Relaxed structures: monolayer ZrSe3 on Ru(10-10)

The learned potential PET-MAD placed the sheet on the contact. DFT then relaxed the sheet and the contact's outer planes.

The sheet on a slab of the contact (Ru72Se30Zr10), relaxed in r2SCAN+rVV10:
112
Lattice="-7.5221 5.4483 0 -3.7611 -10.8965 0 0 0 29.9624" pbc="T T F"
Ru -3.134 -7.567 6.963
Ru -8.149 -6.962 6.963
Ru -4.388 -5.146 6.963
Ru -9.403 -4.54 6.963
Ru -5.642 -2.724 6.963
Ru -1.881 -0.908 6.963
Ru -6.895 -0.303 6.963
Ru -3.134 1.513 6.963
Ru -8.149 2.119 6.963
Ru -4.388 -9.686 7.671
Ru -5.642 -7.264 7.671
Ru -1.881 -5.448 7.671
Ru -6.895 -4.843 7.671
Ru -3.134 -3.027 7.671
Ru -8.149 -2.421 7.671
Ru -4.388 -0.605 7.671
Ru -5.642 1.816 7.671
Ru -6.895 4.237 7.671
Ru -3.761 -6.356 9.203
Ru -8.776 -5.751 9.203
Ru -5.015 -3.935 9.203
Ru -10.03 -3.329 9.203
Ru -1.254 -2.119 9.203
Ru -6.268 -1.513 9.203
Ru -2.507 0.303 9.203
Ru -7.522 0.908 9.203
Ru -3.761 2.724 9.203
Ru -5.015 -8.475 9.991
Ru -6.268 -6.054 9.991
Ru -2.507 -4.237 9.991
Ru -7.522 -3.632 9.991
Ru -3.761 -1.816 9.991
Ru -8.776 -1.211 9.991
Ru 0 0 9.991
Ru -5.015 0.605 9.991
Ru -6.268 3.027 9.991
Ru -3.134 -7.567 11.581
Ru -8.149 -6.962 11.581
Ru -4.388 -5.146 11.581
Ru -9.403 -4.54 11.581
Ru -5.642 -2.724 11.581
Ru -1.881 -0.908 11.581
Ru -6.895 -0.303 11.581
Ru -3.134 1.513 11.581
Ru -8.149 2.119 11.581
Ru -4.388 -9.686 12.356
Ru -5.642 -7.264 12.356
Ru -1.881 -5.448 12.356
Ru -6.895 -4.843 12.356
Ru -3.134 -3.027 12.356
Ru -8.149 -2.421 12.356
Ru -4.388 -0.605 12.356
Ru -5.642 1.816 12.356
Ru -6.895 4.237 12.356
Ru -3.764 2.71 13.834
Ru -3.793 -6.299 13.858
Ru -8.803 -5.727 13.896
Ru -5.005 -3.942 13.86
Ru -9.999 -3.34 13.851
Ru -1.264 -2.098 13.874
Ru -6.279 -1.48 13.929
Ru -2.5 0.309 13.879
Ru -7.525 0.895 13.856
Ru -4.989 -8.449 14.625
Ru -2.484 -4.229 14.596
Ru -3.788 -1.84 14.611
Ru -6.296 -6.055 14.657
Ru -11.255 -5.385 14.738
Ru -7.459 -3.658 14.737
Ru -8.862 -1.189 14.708
Ru -4.961 0.585 14.728
Ru -6.29 2.977 14.741
Se -8.224 -6.884 15.986
Se -3.458 -7.217 16.09
Se -2.669 1.234 16.218
Se -8.137 3.641 16.161
Se -7.076 -1.741 16.251
Se -6.352 1.132 16.729
Se -6.239 -4.718 16.775
Se -10.255 -4.583 16.909
Se -3.49 -1.584 16.925
Se -2.584 -4.423 16.997
Zr -8.195 -0.194 18.307
Zr -0.953 -0.174 18.314
Zr -4.448 -5.591 18.534
Zr -8.329 -5.54 18.476
Zr -4.62 0.091 18.515
Se -4.675 -8.203 19.244
Se -8.369 -2.791 19.24
Se -8.324 2.7 19.344
Se -4.58 2.769 19.27
Se -4.68 -2.758 19.411
Se -10.329 -5.461 20.284
Se -2.562 -5.479 20.329
Se -2.713 0.069 20.337
Se -6.418 -5.429 20.367
Se -6.502 -0.002 20.351
Zr -10.222 -2.738 21.321
Zr -6.512 -8.103 21.396
Zr -6.512 -2.728 21.442
Zr -2.732 -2.69 21.359
Zr -6.459 2.766 21.405
Se -8.398 -1.413 22.833
Se -4.596 1.432 22.842
Se -4.602 -9.336 22.919
Se -4.569 -6.941 22.91
Se -8.372 -6.732 22.861
Se -8.407 -4.112 22.859
Se -4.577 -3.908 22.946
Se -0.851 -1.492 22.925
Se -4.602 -1.413 22.927
Se -8.363 1.501 22.931

The sheet on a slab of the contact (Ru90Se30Zr10), relaxed in r2SCAN+rVV10:
130
Lattice="-7.5221 5.4483 0 -3.7611 -10.8965 0 0 0 32.2634" pbc="T T F"
Ru -3.761 -6.356 6.986
Ru -8.776 -5.751 6.986
Ru -5.015 -3.935 6.986
Ru -10.03 -3.329 6.986
Ru -1.254 -2.119 6.986
Ru -6.268 -1.513 6.986
Ru -2.507 0.303 6.986
Ru -7.522 0.908 6.986
Ru -3.761 2.724 6.986
Ru -5.015 -8.475 7.7
Ru -6.268 -6.054 7.7
Ru -2.507 -4.237 7.7
Ru -7.522 -3.632 7.7
Ru -3.761 -1.816 7.7
Ru -8.776 -1.211 7.7
Ru 0 0 7.7
Ru -5.015 0.605 7.7
Ru -6.268 3.027 7.7
Ru -3.134 -7.567 9.237
Ru -8.149 -6.962 9.237
Ru -4.388 -5.146 9.237
Ru -9.403 -4.54 9.237
Ru -5.642 -2.724 9.237
Ru -1.881 -0.908 9.237
Ru -6.895 -0.303 9.237
Ru -3.134 1.513 9.237
Ru -8.149 2.119 9.237
Ru -4.388 -9.686 10.015
Ru -5.642 -7.264 10.015
Ru -1.881 -5.448 10.015
Ru -6.895 -4.843 10.015
Ru -3.134 -3.027 10.015
Ru -8.149 -2.421 10.015
Ru -4.388 -0.605 10.015
Ru -5.642 1.816 10.015
Ru -6.895 4.237 10.015
Ru -3.761 -6.356 11.588
Ru -8.776 -5.751 11.588
Ru -5.015 -3.935 11.588
Ru -10.03 -3.329 11.588
Ru -1.254 -2.119 11.588
Ru -6.268 -1.513 11.588
Ru -2.507 0.303 11.588
Ru -7.522 0.908 11.588
Ru -3.761 2.724 11.588
Ru -5.015 -8.475 12.375
Ru -6.268 -6.054 12.375
Ru -2.507 -4.237 12.375
Ru -7.522 -3.632 12.375
Ru -3.761 -1.816 12.375
Ru -8.776 -1.211 12.375
Ru 0 0 12.375
Ru -5.015 0.605 12.375
Ru -6.268 3.027 12.375
Ru -3.134 -7.567 13.95
Ru -8.149 -6.962 13.95
Ru -4.388 -5.146 13.95
Ru -9.403 -4.54 13.95
Ru -5.642 -2.724 13.95
Ru -1.881 -0.908 13.95
Ru -6.895 -0.303 13.95
Ru -3.134 1.513 13.95
Ru -8.149 2.119 13.95
Ru -4.388 -9.686 14.717
Ru -5.642 -7.264 14.717
Ru -1.881 -5.448 14.717
Ru -6.895 -4.843 14.717
Ru -3.134 -3.027 14.717
Ru -8.149 -2.421 14.717
Ru -4.388 -0.605 14.717
Ru -5.642 1.816 14.717
Ru -6.895 4.237 14.717
Ru -3.754 -6.359 16.218
Ru -8.764 -5.759 16.202
Ru -10.047 -3.289 16.224
Ru -1.236 -2.158 16.224
Ru -2.52 0.311 16.202
Ru -7.53 0.911 16.218
Ru -3.761 2.724 16.221
Ru -5.019 -3.911 16.273
Ru -6.264 -1.537 16.273
Ru -6.275 -6.082 16.979
Ru -2.508 -4.276 16.997
Ru -8.776 -1.171 16.998
Ru 0 0.001 16.986
Ru -5.009 0.634 16.98
Ru -5.059 -8.472 17.109
Ru -7.585 -3.654 17.148
Ru -3.699 -1.794 17.148
Ru -6.224 3.025 17.109
Se -9.726 -4.158 18.506
Se -1.561 -1.283 18.505
Se -5.719 -4.141 18.766
Se -5.568 -1.303 18.763
Se -5.641 -6.955 19.134
Se -5.648 1.513 19.133
Se -9.283 -6.809 19.267
Se -1.866 -4.077 19.299
Se -9.424 -1.363 19.298
Se -2.006 1.368 19.268
Zr -7.464 -2.728 20.488
Zr -3.826 -2.713 20.489
Zr -3.775 -8.204 20.655
Zr -7.515 2.764 20.655
Zr -7.525 -8.168 20.796
Se -3.764 -10.892 21.601
Se -7.524 -5.405 21.58
Se -3.832 -5.431 21.607
Se -7.458 -0.007 21.607
Se -3.766 -0.034 21.58
Se -9.346 -2.745 22.532
Se -5.645 -2.719 22.508
Se -1.943 -2.692 22.532
Se -5.597 -8.144 22.679
Se -5.693 2.707 22.679
Zr -9.401 -5.44 23.611
Zr -5.648 -5.424 23.625
Zr -1.884 -5.443 23.552
Zr -5.642 -0.013 23.626
Zr -1.889 0.003 23.611
Se -3.757 -9.687 25.193
Se -7.531 -6.634 25.208
Se -3.737 -6.628 25.184
Se -7.532 -4.219 25.199
Se -3.749 -4.219 25.165
Se -7.541 -1.216 25.167
Se -3.758 -1.216 25.2
Se -7.553 1.193 25.183
Se -3.759 1.198 25.207
Se -7.533 4.251 25.194
